Relaxed structures from a DFT study of the etch step (*Si)3SiCl + H2O(g) + H2O(g) → (*Si)3Si(OH) + HCl(g) + H2O(g) (H2O replacing Cl, with a second H2O as the proton's relay) on Si(111), with one Cl on each top Si atom

They can include metastable forms and reference structures, such as a clean host or a free molecule. Learned potentials proposed many of the starting structures, and made any amorphous part.

A slab (Cl9H13O2Si54), relaxed in r2SCAN+rVV10 with the first 27 atoms held:
78
Lattice="11.531 0 0 -5.7655 9.9861 0 0 0 27.5" pbc="T T F"
H 1.921 1.11 6
H 5.765 1.11 6
H 9.609 1.11 6
H 0 4.439 6
H 3.843 4.439 6
H 7.687 4.439 6
H -1.922 7.767 6
H 1.921 7.767 6
H 5.765 7.767 6
Si 1.922 1.11 7.495
Si 5.765 1.11 7.495
Si 9.609 1.11 7.495
Si 0 4.438 7.495
Si 3.844 4.438 7.495
Si 7.687 4.438 7.495
Si -1.922 7.767 7.495
Si 1.922 7.767 7.495
Si 5.766 7.767 7.495
Si 0 0 8.28
Si 3.844 0 8.28
Si 7.687 0 8.28
Si -1.922 3.329 8.28
Si 1.922 3.329 8.28
Si 5.766 3.329 8.28
Si -3.844 6.657 8.28
Si 0 6.657 8.28
Si 3.844 6.657 8.28
Si 0 0.001 10.628
Si 3.844 0 10.628
Si 7.687 0 10.628
Si -1.92 3.33 10.628
Si 1.922 3.328 10.629
Si 5.766 3.329 10.628
Si -3.843 6.658 10.63
Si 0.001 6.66 10.628
Si 3.844 6.659 10.629
Si 0.001 2.22 11.416
Si 3.844 2.22 11.415
Si 7.689 2.219 11.411
Si -1.919 5.549 11.414
Si 1.923 5.548 11.416
Si 5.765 5.547 11.417
Si -3.844 8.877 11.416
Si 0.001 8.878 11.419
Si 3.844 8.878 11.415
Si -0.001 2.218 13.771
Si 3.848 2.216 13.77
Si 7.686 2.216 13.763
Si -1.919 5.549 13.769
Si 1.922 5.55 13.771
Si 5.77 5.547 13.775
Si -3.841 8.88 13.771
Si 0.002 8.882 13.777
Si 3.841 8.88 13.77
Si 1.923 1.113 14.543
Si 9.607 1.113 14.546
Si 0.002 4.436 14.542
Si 3.845 4.436 14.536
Si 7.694 4.434 14.534
Si -1.919 7.767 14.541
Si 1.922 7.768 14.545
Si 5.765 7.77 14.531
Si 5.768 1.113 14.556
Cl 1.925 1.108 16.604
Cl 9.596 1.119 16.603
Cl 5.79 1.153 16.607
Cl -0.005 4.437 16.602
Cl 3.818 4.412 16.608
Cl 7.698 4.404 16.594
Cl -1.921 7.768 16.606
Cl 1.928 7.766 16.606
Cl 5.755 7.785 16.603
H 5.417 5.526 18.342
H 6.654 6.083 19.017
O 5.905 5.499 19.171
O 6.731 2.754 19.305
H 6.441 3.681 19.331
H 6.73 2.478 20.224

A slab (Cl9H13O2Si54), relaxed in r2SCAN+rVV10 with the first 27 atoms held:
78
Lattice="11.531 0 0 -5.7655 9.9861 0 0 0 27.5" pbc="T T F"
H 1.921 1.11 6
H 5.765 1.11 6
H 9.609 1.11 6
H 0 4.439 6
H 3.843 4.439 6
H 7.687 4.439 6
H -1.922 7.767 6
H 1.921 7.767 6
H 5.765 7.767 6
Si 1.922 1.11 7.495
Si 5.765 1.11 7.495
Si 9.609 1.11 7.495
Si 0 4.438 7.495
Si 3.844 4.438 7.495
Si 7.687 4.438 7.495
Si -1.922 7.767 7.495
Si 1.922 7.767 7.495
Si 5.766 7.767 7.495
Si 0 0 8.28
Si 3.844 0 8.28
Si 7.687 0 8.28
Si -1.922 3.329 8.28
Si 1.922 3.329 8.28
Si 5.766 3.329 8.28
Si -3.844 6.657 8.28
Si 0 6.657 8.28
Si 3.844 6.657 8.28
Si 0.001 0 10.629
Si 3.844 0 10.628
Si 7.688 0 10.629
Si -1.921 3.328 10.629
Si 1.922 3.328 10.628
Si 5.766 3.329 10.628
Si -3.842 6.659 10.628
Si -0.001 6.657 10.628
Si 3.844 6.658 10.629
Si 0.001 2.219 11.416
Si 3.845 2.22 11.413
Si 7.688 2.219 11.416
Si -1.922 5.547 11.417
Si 1.921 5.548 11.413
Si 5.768 5.549 11.412
Si -3.843 8.877 11.417
Si 0 8.876 11.415
Si 3.845 8.877 11.416
Si 0.004 2.215 13.771
Si 3.838 2.217 13.767
Si 7.689 2.217 13.773
Si -1.92 5.547 13.773
Si 1.92 5.549 13.768
Si 5.765 5.55 13.766
Si -3.844 8.877 13.772
Si -0.001 8.874 13.77
Si 3.845 8.876 13.772
Si 5.763 1.109 14.532
Si 9.612 1.108 14.543
Si 0.002 4.434 14.542
Si 3.844 4.439 14.529
Si 7.686 4.437 14.536
Si -1.923 7.766 14.544
Si 1.923 7.767 14.542
Si 5.768 7.767 14.544
Si 1.923 1.107 14.552
Cl 1.948 1.141 16.603
Cl 5.752 1.088 16.602
Cl 9.615 1.112 16.605
Cl 0 4.439 16.606
Cl 7.685 4.444 16.606
Cl 3.854 4.457 16.592
Cl -1.923 7.765 16.604
Cl 1.923 7.765 16.603
Cl 5.771 7.768 16.603
H 5.805 3.177 18.335
H 2.153 3.386 18.913
O 5.414 3.402 19.186
O 2.622 2.662 19.335
H 3.555 2.924 19.295
H 5.97 2.971 19.841

A slab (Cl8H10OSi54), relaxed in r2SCAN+rVV10 with the first 27 atoms held:
73
Lattice="11.531 0 0 -5.7655 9.9861 0 0 0 27.5" pbc="T T F"
H 1.921 1.11 6
H 5.765 1.11 6
H 9.609 1.11 6
H 0 4.439 6
H 3.843 4.439 6
H 7.687 4.439 6
H -1.922 7.767 6
H 1.921 7.767 6
H 5.765 7.767 6
Si 1.922 1.11 7.495
Si 5.765 1.11 7.495
Si 9.609 1.11 7.495
Si 0 4.438 7.495
Si 3.844 4.438 7.495
Si 7.687 4.438 7.495
Si -1.922 7.767 7.495
Si 1.922 7.767 7.495
Si 5.766 7.767 7.495
Si 0 0 8.28
Si 3.844 0 8.28
Si 7.687 0 8.28
Si -1.922 3.329 8.28
Si 1.922 3.329 8.28
Si 5.766 3.329 8.28
Si -3.844 6.657 8.28
Si 0 6.657 8.28
Si 3.844 6.657 8.28
Si 0.002 -0.001 10.629
Si 3.843 0.003 10.634
Si -1.921 3.328 10.629
Si 1.923 3.327 10.627
Si 5.765 3.324 10.627
Si -3.841 6.657 10.628
Si 0 6.657 10.629
Si 3.843 6.656 10.625
Si 1.92 9.985 10.628
Si 0.001 2.217 11.415
Si 3.844 2.223 11.427
Si 7.688 2.217 11.415
Si -1.92 5.546 11.417
Si 1.923 5.545 11.408
Si 5.767 5.545 11.401
Si -3.843 8.874 11.421
Si 0 8.875 11.42
Si 3.844 8.875 11.41
Si 5.761 5.537 13.748
Si 0.003 2.218 13.771
Si 3.845 2.231 13.786
Si 7.687 2.217 13.77
Si -1.918 5.544 13.774
Si 1.936 5.537 13.759
Si -3.842 8.878 13.78
Si 0.001 8.877 13.778
Si 3.844 8.876 13.764
Si 1.926 1.111 14.546
Si 5.764 1.11 14.545
Si 9.612 1.108 14.537
Si 0.01 4.44 14.534
Si 7.684 4.439 14.53
Si -1.92 7.762 14.544
Si 1.925 7.754 14.523
Si 5.765 7.751 14.517
Si 3.852 4.442 14.589
O 3.863 4.367 16.231
Cl 1.922 1.109 16.608
Cl 5.769 1.108 16.607
Cl 9.612 1.095 16.601
Cl 0.028 4.436 16.598
Cl 7.659 4.437 16.595
Cl 1.96 7.703 16.594
Cl 5.717 7.677 16.591
Cl -1.922 7.759 16.608
H 3.996 5.182 16.726

A slab (Cl8H10OSi54), relaxed in r2SCAN+rVV10 with the first 27 atoms held:
73
Lattice="11.531 0 0 -5.7655 9.9861 0 0 0 27.5" pbc="T T F"
H 1.921 1.11 6
H 5.765 1.11 6
H 9.609 1.11 6
H 0 4.439 6
H 3.843 4.439 6
H 7.687 4.439 6
H -1.922 7.767 6
H 1.921 7.767 6
H 5.765 7.767 6
Si 1.922 1.11 7.495
Si 5.765 1.11 7.495
Si 9.609 1.11 7.495
Si 0 4.438 7.495
Si 3.844 4.438 7.495
Si 7.687 4.438 7.495
Si -1.922 7.767 7.495
Si 1.922 7.767 7.495
Si 5.766 7.767 7.495
Si 0 0 8.28
Si 3.844 0 8.28
Si 7.687 0 8.28
Si -1.922 3.329 8.28
Si 1.922 3.329 8.28
Si 5.766 3.329 8.28
Si -3.844 6.657 8.28
Si 0 6.657 8.28
Si 3.844 6.657 8.28
Si 0.001 0 10.629
Si 3.844 0.002 10.632
Si -1.921 3.328 10.629
Si 1.923 3.329 10.628
Si 5.765 3.325 10.625
Si -3.84 6.659 10.628
Si 0.002 6.655 10.632
Si 3.84 6.658 10.625
Si 1.92 9.985 10.629
Si 0.002 2.219 11.415
Si 3.843 2.222 11.42
Si 7.688 2.218 11.413
Si -1.921 5.546 11.419
Si 1.925 5.545 11.421
Si 5.765 5.547 11.393
Si -3.843 8.877 11.419
Si 0 8.875 11.419
Si 3.844 8.877 11.413
Si 5.763 5.546 13.738
Si 0.004 2.221 13.769
Si 3.847 2.239 13.776
Si 7.687 2.217 13.768
Si -1.915 5.547 13.778
Si 1.941 5.54 13.778
Si -3.84 8.882 13.777
Si 0.002 8.878 13.776
Si 3.841 8.878 13.768
Si 1.93 1.117 14.539
Si 5.761 1.113 14.538
Si 9.613 1.111 14.538
Si 0.012 4.44 14.541
Si 7.681 4.442 14.518
Si -1.919 7.767 14.545
Si 1.923 7.76 14.537
Si 5.766 7.759 14.517
Si 3.867 4.45 14.593
O 3.855 4.441 16.237
Cl 1.927 1.12 16.602
Cl 5.757 1.123 16.603
Cl 9.613 1.11 16.602
Cl 0.014 4.434 16.603
Cl 7.605 4.446 16.592
Cl 1.931 7.75 16.602
Cl 5.735 7.691 16.59
Cl -1.926 7.763 16.608
H 4.584 4.855 16.709

A slab (Cl8H10OSi54), relaxed in r2SCAN+rVV10 with the first 27 atoms held:
73
Lattice="11.531 0 0 -5.7655 9.9861 0 0 0 27.5" pbc="T T F"
H 1.922 1.11 6
H 5.765 1.11 6
H 9.609 1.11 6
H 0 4.438 6
H 3.843 4.438 6
H 7.687 4.438 6
H -1.922 7.767 6
H 1.922 7.767 6
H 5.765 7.767 6
Si 1.922 1.11 7.495
Si 5.766 1.11 7.495
Si 9.609 1.11 7.495
Si 0 4.438 7.495
Si 3.844 4.438 7.495
Si 7.687 4.438 7.495
Si -1.922 7.767 7.495
Si 1.922 7.767 7.495
Si 5.766 7.767 7.495
Si 0 0 8.28
Si 3.844 0 8.28
Si 7.687 0 8.28
Si -1.922 3.329 8.28
Si 1.922 3.329 8.28
Si 5.766 3.329 8.28
Si -3.844 6.658 8.28
Si 0 6.658 8.28
Si 3.844 6.658 8.28
Si 7.688 0 10.629
Si -1.922 3.33 10.629
Si 1.923 3.329 10.625
Si 5.767 3.331 10.627
Si -0.001 6.658 10.628
Si 3.846 6.658 10.627
Si 7.684 6.656 10.634
Si -5.764 9.985 10.628
Si -1.921 9.985 10.628
Si 0.001 2.219 11.41
Si 3.846 2.22 11.404
Si 7.689 2.219 11.415
Si -1.921 5.548 11.42
Si 1.924 5.548 11.405
Si 5.762 5.545 11.427
Si -3.842 8.877 11.42
Si 0.002 8.876 11.417
Si 3.845 8.876 11.415
Si 0 2.219 13.764
Si 3.848 2.232 13.753
Si 7.687 2.221 13.771
Si -1.923 5.547 13.779
Si 1.936 5.545 13.754
Si 5.754 5.541 13.787
Si -3.844 8.874 13.779
Si 0.003 8.878 13.774
Si 3.845 8.875 13.77
Si 1.933 1.117 14.519
Si 5.761 1.113 14.532
Si 9.61 1.109 14.537
Si 0.014 4.443 14.519
Si 7.685 4.439 14.546
Si -1.918 7.768 14.544
Si 1.924 7.76 14.532
Si 5.765 7.763 14.545
Si 3.841 4.435 14.588
O 3.908 4.474 16.23
Cl 5.753 1.133 16.597
Cl 9.621 1.114 16.601
Cl 1.967 1.184 16.592
Cl 0.087 4.438 16.593
Cl 7.69 4.435 16.608
Cl 1.938 7.742 16.597
Cl -1.916 7.769 16.608
Cl 5.766 7.768 16.608
H 3.197 4.058 16.729

A slab (Cl8H10OSi54), relaxed in r2SCAN+rVV10 with the first 27 atoms held:
73
Lattice="11.531 0 0 -5.7655 9.9861 0 0 0 27.5" pbc="T T F"
H 1.921 1.11 6
H 5.765 1.11 6
H 9.609 1.11 6
H 0 4.439 6
H 3.843 4.439 6
H 7.687 4.439 6
H -1.922 7.767 6
H 1.921 7.767 6
H 5.765 7.767 6
Si 1.922 1.11 7.495
Si 5.765 1.11 7.495
Si 9.609 1.11 7.495
Si 0 4.438 7.495
Si 3.844 4.438 7.495
Si 7.687 4.438 7.495
Si -1.922 7.767 7.495
Si 1.922 7.767 7.495
Si 5.766 7.767 7.495
Si 0 0 8.28
Si 3.844 0 8.28
Si 7.687 0 8.28
Si -1.922 3.329 8.28
Si 1.922 3.329 8.28
Si 5.766 3.329 8.28
Si -3.844 6.657 8.28
Si 0 6.657 8.28
Si 3.844 6.657 8.28
Si 0.001 -0.001 10.629
Si 7.688 0 10.629
Si -1.922 3.33 10.628
Si 1.922 3.329 10.625
Si 5.768 3.331 10.627
Si 0 6.657 10.629
Si 3.845 6.657 10.628
Si 7.684 6.656 10.634
Si -1.921 9.984 10.628
Si 0.001 2.219 11.41
Si 3.846 2.219 11.4
Si 7.689 2.219 11.415
Si -1.921 5.548 11.42
Si 1.924 5.548 11.408
Si 5.761 5.545 11.427
Si -3.843 8.877 11.421
Si 0.002 8.876 11.417
Si 3.845 8.876 11.415
Si 3.85 2.229 13.746
Si -0.001 2.22 13.764
Si 7.688 2.221 13.771
Si -1.924 5.547 13.778
Si 1.937 5.541 13.759
Si 5.754 5.54 13.788
Si -3.844 8.874 13.78
Si 0.004 8.876 13.774
Si 3.845 8.875 13.77
Si 1.934 1.119 14.515
Si 5.762 1.112 14.53
Si 9.611 1.108 14.537
Si 0.012 4.443 14.523
Si 7.685 4.439 14.546
Si -1.918 7.767 14.544
Si 1.925 7.758 14.534
Si 5.765 7.763 14.545
Si 3.843 4.427 14.589
O 3.91 4.451 16.231
Cl 5.75 1.135 16.595
Cl 9.622 1.113 16.601
Cl 1.976 1.198 16.591
Cl 0.07 4.439 16.594
Cl 7.69 4.436 16.608
Cl 1.937 7.744 16.598
Cl -1.917 7.771 16.608
Cl 5.766 7.768 16.608
H 3.278 3.915 16.722
